Relaxed point defects in CdSe2 (Pbca)

Each is one defect in a periodic cell, named by the atoms that it adds and removes. Nearby atoms may have rearranged, and its site needn't be the most stable one. Unless it was free, the lattice is the bulk crystal's, which may come from another functional.

One interstitial H atom (Cd32HSe64, charge -1), loosely relaxed in r2SCAN+rVV10:
97
Lattice="0 -13.3077 0 0 0 -13.3924 13.2967 -6.6539 0" pbc="T T T"
Se 7.646 -7.748 -12.631
Se 9.392 -17.889 -12.389
Se 7.317 -14.669 -12.368
Se 2.626 -11.446 -12.413
Se 9.252 -11.341 -12.386
Se 0.729 -8.033 -12.373
Se 2.682 -4.76 -12.414
Se 0.649 -1.388 -12.418
Cd 9.972 -8.672 -11.778
Cd 9.966 -15.301 -11.665
Cd 0.054 -12.031 -11.662
H 6.65 -8.765 -11.73
Cd 0.091 -5.378 -11.672
Cd 6.784 -5.387 -11.688
Cd 3.212 -2.146 -11.679
Cd 6.629 -12.056 -11.602
Cd 3.283 -8.801 -11.61
Se 5.96 -16.121 -11.078
Se 3.928 -12.89 -11.064
Se 10.686 -12.714 -11.086
Se 12.573 -9.437 -11.087
Se 4.074 -6.141 -11.077
Se 10.715 -6.036 -11.072
Se 12.631 -16.062 -11.048
Se 5.654 -9.731 -10.763
Se 9.281 -16.073 -9.05
Se 9.241 -9.406 -9.109
Se 0.708 -12.75 -9.03
Se 7.355 -12.811 -8.993
Se 7.327 -6.177 -9.041
Se 0.684 -6.106 -9.048
Se 2.619 -2.823 -9.023
Se 2.51 -9.427 -8.941
Cd 3.402 -11.993 -8.484
Cd 10.002 -11.992 -8.47
Cd 13.248 -8.705 -8.465
Cd 3.387 -5.427 -8.469
Cd 9.981 -5.388 -8.466
Cd 6.597 -15.421 -8.442
Cd 13.182 -15.369 -8.387
Cd 6.536 -8.847 -8.4
Se 4.01 -14.681 -7.766
Se 10.641 -8.045 -7.765
Se 12.581 -18.047 -7.709
Se 10.627 -14.657 -7.714
Se 12.606 -11.349 -7.737
Se 3.964 -8.051 -7.681
Se 5.978 -4.745 -7.718
Se 5.973 -11.523 -7.572
Se 7.336 -15.256 -5.688
Se 2.662 -11.918 -5.709
Se 9.318 -11.919 -5.711
Se 0.679 -8.586 -5.676
Se 7.324 -8.636 -5.688
Se 2.651 -5.294 -5.713
Se 9.301 -5.266 -5.718
Se 0.709 -1.953 -5.73
Cd 9.948 -7.946 -5.058
Cd 3.297 -14.563 -5.034
Cd 9.929 -14.572 -4.969
Cd 0.072 -11.248 -4.984
Cd 0.059 -4.601 -4.998
Cd 6.716 -4.606 -4.983
Cd 6.751 -11.295 -4.885
Cd 3.288 -7.925 -4.949
Se 10.685 -17.183 -4.39
Se 4.049 -10.537 -4.376
Se 10.696 -10.537 -4.373
Se 12.619 -7.206 -4.422
Se 4.035 -3.866 -4.43
Se 5.955 -13.898 -4.329
Se 12.598 -13.854 -4.343
Se 5.977 -7.216 -4.348
Se 9.377 -7.202 -2.471
Se 2.664 -13.84 -2.392
Se 9.291 -13.83 -2.357
Se 0.727 -10.516 -2.359
Se 0.734 -3.889 -2.374
Se 7.384 -3.852 -2.382
Se 7.365 -10.516 -2.315
Se 2.652 -7.225 -2.328
Cd 3.398 -4.587 -1.813
Cd 0.021 -1.248 -1.806
Cd 10.056 -17.924 -1.747
Cd 6.61 -14.588 -1.713
Cd 13.263 -14.576 -1.716
Cd 3.416 -11.224 -1.743
Cd 10.04 -11.242 -1.722
Cd 6.67 -7.853 -1.715
Se 10.747 -8.602 -1.143
Se 5.953 -5.183 -1.054
Se 12.656 -18.578 -1.037
Se 3.993 -15.257 -1.037
Se 10.658 -15.242 -1.038
Se 5.995 -11.931 -0.999
Se 12.654 -11.916 -1.017
Se 4.054 -8.595 -0.989

One interstitial H atom (Cd32HSe64, atomic moments summing to 0.7 μB), loosely relaxed in r2SCAN+rVV10:
97
Lattice="0 -13.3077 0 0 0 -13.3924 13.2967 -6.6539 0" pbc="T T T"
Se 7.628 -7.74 -12.645
Se 9.378 -17.913 -12.394
Se 7.324 -14.669 -12.369
Se 2.63 -11.434 -12.409
Se 9.252 -11.342 -12.389
Se 0.721 -8.034 -12.377
Se 2.684 -4.757 -12.413
Se 0.655 -1.385 -12.416
Cd 9.974 -8.678 -11.772
Cd 9.964 -15.309 -11.665
Cd 0.053 -12.029 -11.665
H 6.627 -8.737 -11.743
Cd 0.089 -5.379 -11.674
Cd 6.766 -5.374 -11.678
Cd 3.215 -2.142 -11.675
Cd 6.639 -12.055 -11.602
Cd 3.278 -8.79 -11.622
Se 5.957 -16.109 -11.081
Se 12.624 -16.064 -11.053
Se 3.937 -12.878 -11.066
Se 10.679 -12.713 -11.085
Se 12.576 -9.431 -11.089
Se 4.073 -6.141 -11.078
Se 10.709 -6.042 -11.07
Se 5.675 -9.704 -10.757
Se 9.242 -9.402 -9.107
Se 0.683 -6.108 -9.053
Se 9.28 -16.069 -9.049
Se 0.701 -12.75 -9.035
Se 7.355 -12.812 -8.989
Se 2.531 -9.426 -8.955
Se 7.334 -6.169 -9.041
Se 2.617 -2.82 -9.027
Cd 3.387 -12.01 -8.477
Cd 10.01 -11.99 -8.466
Cd 13.247 -8.705 -8.46
Cd 3.382 -5.424 -8.471
Cd 9.986 -5.38 -8.458
Cd 6.592 -15.426 -8.442
Cd 13.189 -15.37 -8.394
Cd 6.551 -8.817 -8.375
Se 4.009 -14.689 -7.762
Se 10.64 -8.039 -7.766
Se 12.588 -18.04 -7.71
Se 10.632 -14.658 -7.716
Se 12.611 -11.352 -7.735
Se 3.964 -8.048 -7.677
Se 5.976 -4.747 -7.721
Se 5.973 -11.506 -7.595
Se 7.344 -15.258 -5.692
Se 2.664 -11.925 -5.706
Se 9.315 -11.918 -5.709
Se 0.675 -8.592 -5.677
Se 7.335 -8.636 -5.679
Se 2.654 -5.295 -5.711
Se 9.302 -5.269 -5.712
Se 0.705 -1.957 -5.729
Cd 9.962 -7.945 -5.052
Cd 3.29 -14.574 -5.033
Cd 9.934 -14.573 -4.969
Cd 0.075 -11.25 -4.981
Cd 0.066 -4.606 -4.996
Cd 6.722 -4.604 -4.979
Cd 6.746 -11.297 -4.89
Cd 3.275 -7.933 -4.946
Se 10.686 -17.184 -4.389
Se 4.051 -10.541 -4.376
Se 10.699 -10.542 -4.375
Se 5.971 -7.214 -4.366
Se 12.625 -7.207 -4.415
Se 4.041 -3.874 -4.425
Se 5.958 -13.903 -4.342
Se 12.599 -13.855 -4.345
Se 9.368 -7.207 -2.46
Se 2.668 -13.849 -2.391
Se 0.726 -10.521 -2.358
Se 0.728 -3.892 -2.369
Se 7.381 -3.857 -2.363
Se 9.289 -13.841 -2.35
Se 7.363 -10.526 -2.315
Se 2.654 -7.224 -2.328
Cd 10.066 -17.921 -1.753
Cd 6.654 -7.861 -1.751
Cd 3.385 -4.582 -1.808
Cd 0.022 -1.25 -1.8
Cd 6.61 -14.577 -1.711
Cd 13.267 -14.579 -1.723
Cd 3.406 -11.227 -1.746
Cd 10.044 -11.246 -1.728
Se 10.743 -8.606 -1.137
Se 12.657 -18.583 -1.035
Se 3.997 -15.258 -1.032
Se 10.664 -15.245 -1.033
Se 5.989 -11.928 -0.993
Se 12.653 -11.922 -1.014
Se 4.053 -8.601 -0.994
Se 5.954 -5.193 -1.046

One interstitial H atom (Cd64HSe128, charge +1), relaxed in r2SCAN+rVV10:
193
Lattice="13.2967 13.3077 0 13.2967 -13.3077 0 13.2967 0 -13.3924" pbc="T T T"
H 27.499 -9.332 -13.384
Se 27.288 -8.248 -12.377
Se 20.622 -8.02 -12.388
Se 29.196 -4.753 -12.384
Se 22.607 -4.701 -12.378
Se 13.983 -1.387 -12.392
Se 20.604 -1.397 -12.401
Se 33.896 -1.375 -12.378
Se 27.289 -1.323 -12.379
Se 15.967 1.939 -12.351
Se 35.874 1.947 -12.388
Se 22.588 1.973 -12.38
Se 29.24 1.969 -12.378
Se 20.628 5.295 -12.389
Se 27.273 5.309 -12.372
Se 22.57 8.617 -12.38
Se 29.236 8.611 -12.38
Cd 23.188 -8.718 -11.684
Cd 20.002 -5.38 -11.662
Cd 29.852 -2.064 -11.655
Cd 23.17 -2.02 -11.674
Cd 20.025 1.233 -11.66
Cd 26.647 1.325 -11.657
Cd 33.275 1.278 -11.654
Cd 23.226 4.624 -11.669
Cd 29.858 4.616 -11.659
Cd 19.986 7.935 -11.655
Cd 23.188 11.263 -11.667
Cd 26.589 -5.1 -11.62
Cd 16.574 -2.067 -11.645
Cd 13.366 1.2 -11.624
Cd 16.743 4.537 -11.576
Cd 26.631 7.968 -11.65
Se 23.961 -12.75 -11.062
Se 17.324 -6.088 -11.055
Se 24.023 -6.113 -11.102
Se 32.515 -2.772 -11.054
Se 23.972 0.576 -11.066
Se 30.608 0.56 -11.055
Se 25.887 3.913 -11.057
Se 32.542 3.893 -11.059
Se 23.96 7.23 -11.057
Se 25.877 10.565 -11.054
Se 25.841 -9.492 -10.979
Se 30.592 -6.112 -11.039
Se 19.244 -2.781 -11.047
Se 25.852 -2.613 -11.015
Se 17.343 0.54 -11.031
Se 19.333 3.856 -11.029
Se 27.294 -6.107 -9.1
Se 22.579 -9.417 -9.045
Se 20.654 -6.103 -9.042
Se 15.915 -2.762 -9.023
Se 22.58 -2.769 -9.046
Se 29.206 -2.766 -9.03
Se 14.009 0.561 -9.003
Se 20.657 0.55 -9.023
Se 27.296 0.581 -9.033
Se 33.936 0.559 -9.035
Se 15.917 3.882 -9.011
Se 22.57 3.903 -9.045
Se 29.22 3.897 -9.036
Se 20.637 7.219 -9.036
Se 27.289 7.235 -9.033
Se 22.559 10.55 -9.036
Cd 23.333 -5.38 -8.456
Cd 19.885 -8.707 -8.431
Cd 16.677 -5.371 -8.431
Cd 19.892 -2.056 -8.425
Cd 13.232 -2.037 -8.422
Cd 26.551 -2.006 -8.37
Cd 10.02 1.28 -8.431
Cd 16.695 1.269 -8.404
Cd 23.331 1.293 -8.438
Cd 29.973 1.29 -8.432
Cd 13.252 4.614 -8.363
Cd 19.9 4.622 -8.402
Cd 26.54 4.622 -8.442
Cd 16.668 7.942 -8.408
Cd 23.32 7.943 -8.432
Cd 19.878 11.263 -8.429
Se 25.935 -4.7 -7.752
Se 19.271 -11.351 -7.7
Se 17.295 -8.015 -7.703
Se 23.941 -8.016 -7.705
Se 12.616 -4.671 -7.711
Se 19.285 -4.705 -7.707
Se 10.631 -1.362 -7.698
Se 17.299 -1.38 -7.688
Se 23.935 -1.366 -7.698
Se 30.579 -1.365 -7.702
Se 12.62 1.961 -7.693
Se 19.284 1.961 -7.704
Se 25.915 1.971 -7.707
Se 17.289 5.29 -7.691
Se 23.937 5.292 -7.703
Se 19.265 8.614 -7.701
Se 20.61 -8.596 -5.684
Se 15.946 -5.268 -5.682
Se 22.601 -5.264 -5.701
Se 13.97 -1.9 -5.681
Se 20.61 -1.948 -5.683
Se 27.263 -1.942 -5.659
Se 9.299 1.391 -5.686
Se 15.942 1.39 -5.673
Se 22.597 1.391 -5.692
Se 29.237 1.398 -5.68
Se 13.972 4.727 -5.661
Se 20.586 4.7 -5.677
Se 27.283 4.702 -5.716
Se 15.933 8.041 -5.678
Se 22.588 8.05 -5.687
Se 20.61 11.37 -5.688
Cd 20.003 -11.241 -4.956
Cd 16.575 -7.91 -4.955
Cd 23.202 -7.908 -4.952
Cd 20.009 -4.595 -4.96
Cd 26.637 -4.588 -4.956
Cd 13.374 -4.512 -4.976
Cd 9.905 -1.264 -4.954
Cd 23.199 -1.268 -4.96
Cd 29.862 -1.255 -4.954
Cd 26.639 2.063 -4.969
Cd 23.154 5.375 -4.982
Cd 19.996 8.727 -4.959
Cd 16.571 -1.259 -4.945
Cd 19.998 2.049 -4.95
Cd 13.35 2.075 -4.939
Cd 16.568 5.393 -4.941
Se 12.554 -7.134 -4.542
Se 17.324 -3.873 -4.355
Se 23.965 -3.872 -4.356
Se 5.941 -0.537 -4.361
Se 25.878 -0.534 -4.351
Se 10.667 2.792 -4.353
Se 23.965 2.785 -4.351
Se 17.313 9.442 -4.357
Se 17.317 -10.521 -4.344
Se 19.242 -7.198 -4.347
Se 10.674 -3.878 -4.342
Se 12.582 -0.529 -4.34
Se 19.241 -0.55 -4.349
Se 17.322 2.782 -4.345
Se 12.585 6.124 -4.348
Se 19.237 6.121 -4.348
Se 13.988 -10.484 -2.317
Se 15.871 -7.202 -2.319
Se 7.346 -3.877 -2.333
Se 13.985 -3.874 -2.302
Se 20.63 -3.883 -2.322
Se 15.906 -0.555 -2.318
Se 9.263 -0.543 -2.329
Se 22.552 -0.549 -2.335
Se 7.344 2.783 -2.325
Se 13.999 2.798 -2.323
Se 20.641 2.781 -2.326
Se 9.254 6.114 -2.326
Se 15.913 6.12 -2.325
Se 22.571 6.11 -2.34
Se 13.992 9.449 -2.332
Se 15.901 12.77 -2.325
Cd 13.12 -7.815 -2.021
Cd 6.581 -1.273 -1.753
Cd 16.69 -11.265 -1.728
Cd 19.867 -7.929 -1.728
Cd 10.019 -4.589 -1.725
Cd 16.666 -4.586 -1.748
Cd 23.314 -4.594 -1.731
Cd 19.877 -1.271 -1.727
Cd 26.516 -1.254 -1.732
Cd 13.229 -1.244 -1.723
Cd 23.311 2.047 -1.737
Cd 10.025 2.07 -1.729
Cd 16.665 2.065 -1.725
Cd 13.239 5.41 -1.712
Cd 19.879 5.389 -1.732
Cd 16.666 8.725 -1.729
Se 10.678 -8.594 -1.036
Se 17.251 -8.6 -0.987
Se 12.623 -5.289 -0.971
Se 19.24 -5.28 -1.005
Se 17.287 -1.953 -0.996
Se 3.993 -1.929 -1.004
Se 10.647 -1.939 -1.009
Se 23.938 -1.938 -1.011
Se 5.972 1.379 -1.002
Se 12.612 1.406 -1.006
Se 19.255 1.382 -1.009
Se 25.912 1.419 -0.984
Se 10.65 4.722 -1.016
Se 17.294 4.72 -1.006
Se 19.26 8.041 -1.005
Se 12.609 8.063 -1.003
